Relaxed structures: P4/mmm FePd(101) on Imma BaAg2(011)

7 cells of FePd(101) on 3 of BaAg2(011), with [21-2] along [31-1]; the film is strained by +1.1% and −2.3% in the plane and +0.7% along its normal. The learned potential PET-MAD placed the film on the substrate, for up to three pairs of terminations. DFT then relaxed up to 6 Å on each side of the interface, with the rest of the substrate held and the rest of the film rigid, and the same atoms of each slab alone.

The interface (24 Ag, 12 Ba, 42 Fe and 42 Pd atoms), relaxed in r2SCAN+rVV10:
120
Lattice="-7.4243 -5.7813 0 7.4243 -5.7813 0 0 0 36" pbc="T T F"
Ba 0.002 -9.379 6.573
Ba -2.473 -3.597 6.573
Ba 2.477 -3.597 6.573
Ag -4.946 -5.891 7.008
Ag 0.004 -5.891 7.008
Ag 4.953 -5.891 7.008
Ag -2.471 -6.999 7.625
Ag 2.479 -6.999 7.625
Ag 0.004 -1.218 7.625
Ag -2.471 -9.527 8.932
Ag 2.478 -9.527 8.932
Ag 0.003 -3.746 8.932
Ag 0.003 -10.58 9.912
Ag -2.472 -4.798 9.912
Ag 2.478 -4.798 9.912
Ba -4.952 -7.14 10.031
Ba -0.002 -7.14 10.031
Ba 4.947 -7.14 10.031
Ag -2.468 -6.353 12.277
Ag 2.481 -6.346 12.283
Ag 0.002 -0.58 12.256
Ba -4.958 -3.936 12.657
Ba -0.004 -3.944 12.688
Ba 4.95 -3.937 12.672
Ag -4.951 -7.384 13.436
Ag 4.957 -7.388 13.433
Ag 0.016 -7.331 13.478
Ba -2.534 -6.373 15.629
Ba 2.566 -6.359 15.65
Ba -0.004 -0.551 15.579
Ag -0.018 -8.595 15.994
Ag -2.41 -2.928 15.954
Ag 2.417 -2.886 15.974
Ag 0.003 -4.224 16.133
Ag -5.015 -4.045 16.112
Ag 4.949 -4.031 16.146
Pd -0.586 -10.822 18.316
Pd -1.589 -8.337 18.347
Pd 0.564 -1.776 18.302
Pd 1.596 -4.243 18.357
Pd -3.716 -3.398 18.376
Fe 1.094 -8.795 18.484
Fe -4.19 -7.97 18.507
Fe 5.32 -7.128 18.477
Pd 2.606 -6.738 18.506
Fe 0.009 -6.265 18.476
Pd -2.704 -5.871 18.484
Fe -5.29 -5.465 18.525
Fe -1.07 -3.784 18.517
Fe 4.245 -4.66 18.583
Fe -0.713 -0.86 20.502
Pd 0.831 -10.356 20.627
Fe -1.78 -9.908 20.577
Fe 2.473 -8.31 20.597
Pd -0.18 -7.859 20.62
Fe -2.826 -7.467 20.578
Pd -5.498 -7.038 20.62
Fe 1.385 -5.778 20.579
Fe -3.918 -4.949 20.6
Fe 0.339 -3.307 20.554
Pd -2.317 -2.907 20.64
Pd 4.064 -6.21 20.674
Pd -1.246 -5.38 20.662
Pd 2.968 -3.74 20.656
Fe -0.297 -9.355 22.807
Pd -2.94 -8.966 22.805
Fe 3.954 -7.731 22.817
Pd 1.309 -7.308 22.797
Fe -1.347 -6.905 22.806
Pd -3.992 -6.485 22.793
Fe -6.647 -6.088 22.805
Pd 5.574 -5.656 22.796
Fe 2.897 -5.249 22.821
Pd 0.252 -4.829 22.809
Fe -2.416 -4.413 22.813
Pd -5.078 -4.016 22.809
Fe 1.826 -2.753 22.814
Pd -0.812 -2.353 22.789
Pd -0.406 -10.895 24.997
Fe 1.185 -8.83 24.997
Pd -1.466 -8.417 24.997
Fe -4.118 -8.004 24.997
Fe 5.428 -7.178 24.997
Pd 2.776 -6.766 24.997
Fe 0.125 -6.353 24.997
Pd -2.527 -5.94 24.997
Fe -5.178 -5.527 24.997
Fe 4.367 -4.701 24.997
Pd 1.716 -4.288 24.997
Fe -0.936 -3.875 24.997
Pd -3.587 -3.462 24.997
Pd 0.655 -1.81 24.997
Pd 1.057 -10.325 27.196
Fe -1.594 -9.912 27.196
Fe 2.648 -8.261 27.196
Pd -0.003 -7.848 27.196
Fe -2.655 -7.435 27.196
Pd -5.306 -7.022 27.196
Pd 4.239 -6.196 27.196
Fe 1.588 -5.783 27.196
Pd -1.064 -5.37 27.196
Fe -3.715 -4.957 27.196
Pd 3.179 -3.718 27.196
Fe 0.527 -3.305 27.196
Pd -2.125 -2.892 27.196
Fe -0.534 -0.828 27.196
Fe -0.131 -9.343 29.396
Pd -2.783 -8.93 29.396
Fe 4.111 -7.691 29.396
Pd 1.46 -7.278 29.396
Fe -1.192 -6.865 29.396
Pd -3.843 -6.452 29.396
Fe -6.495 -6.039 29.396
Pd 5.702 -5.626 29.396
Fe 3.051 -5.213 29.396
Pd 0.399 -4.8 29.396
Fe -2.252 -4.387 29.396
Pd -4.904 -3.974 29.396
Fe 1.99 -2.736 29.396
Pd -0.662 -2.323 29.396

The strained slab of P4/mmm FePd(101) alone (42 Fe and 42 Pd atoms), relaxed in r2SCAN+rVV10:
84
Lattice="-7.4243 -5.7813 0 7.4243 -5.7813 0 0 0 24" pbc="T T F"
Pd -0.558 -10.8 6.512
Pd -1.619 -8.322 6.512
Pd 2.624 -6.671 6.512
Pd -2.679 -5.845 6.512
Pd 1.563 -4.193 6.512
Pd -3.74 -3.367 6.512
Pd 0.503 -1.715 6.512
Fe 1.078 -8.736 6.646
Fe -4.225 -7.91 6.646
Fe 5.321 -7.084 6.646
Fe 0.017 -6.258 6.646
Fe -5.286 -5.432 6.646
Fe 4.26 -4.606 6.646
Fe -1.043 -3.78 6.646
Fe -1.74 -9.871 8.656
Fe 2.503 -8.219 8.656
Fe -2.8 -7.393 8.656
Fe 1.442 -5.742 8.656
Fe -3.861 -4.916 8.656
Fe 0.381 -3.264 8.656
Fe -0.679 -0.786 8.656
Pd 0.904 -10.293 8.758
Pd -0.157 -7.815 8.758
Pd -5.46 -6.989 8.758
Pd 4.086 -6.163 8.758
Pd -1.217 -5.338 8.758
Pd 3.025 -3.686 8.758
Pd -2.278 -2.86 8.758
Fe -0.22 -9.309 10.935
Pd -2.866 -8.892 10.889
Fe 4.022 -7.657 10.935
Pd 1.376 -7.24 10.889
Fe -1.281 -6.831 10.935
Pd -3.927 -6.414 10.889
Fe -6.584 -6.005 10.935
Pd 5.619 -5.588 10.889
Fe 2.962 -5.179 10.935
Pd 0.316 -4.763 10.889
Fe -2.341 -4.353 10.935
Pd -4.987 -3.937 10.889
Fe 1.901 -2.701 10.935
Pd -0.745 -2.285 10.889
Pd -0.352 -10.831 13.1
Fe 1.239 -8.766 13.1
Pd -1.412 -8.353 13.1
Fe -4.064 -7.94 13.1
Fe 5.482 -7.114 13.1
Pd 2.83 -6.701 13.1
Fe 0.179 -6.288 13.1
Pd -2.473 -5.875 13.1
Fe -5.124 -5.462 13.1
Fe 4.421 -4.636 13.1
Pd 1.77 -4.223 13.1
Fe -0.882 -3.81 13.1
Pd -3.534 -3.397 13.1
Pd 0.709 -1.746 13.1
Pd 1.111 -10.261 15.299
Fe -1.54 -9.848 15.299
Fe 2.702 -8.196 15.299
Pd 0.051 -7.783 15.299
Fe -2.601 -7.37 15.299
Pd -5.252 -6.957 15.299
Pd 4.293 -6.131 15.299
Fe 1.642 -5.718 15.299
Pd -1.01 -5.306 15.299
Fe -3.661 -4.893 15.299
Pd 3.233 -3.654 15.299
Fe 0.581 -3.241 15.299
Pd -2.071 -2.828 15.299
Fe -0.48 -0.763 15.299
Fe -0.077 -9.278 17.499
Pd -2.729 -8.865 17.499
Fe 4.165 -7.627 17.499
Pd 1.514 -7.214 17.499
Fe -1.138 -6.801 17.499
Pd -3.789 -6.388 17.499
Fe -6.441 -5.975 17.499
Pd 5.756 -5.562 17.499
Fe 3.105 -5.149 17.499
Pd 0.453 -4.736 17.499
Fe -2.198 -4.323 17.499
Pd -4.85 -3.91 17.499
Fe 2.044 -2.671 17.499
Pd -0.608 -2.258 17.499
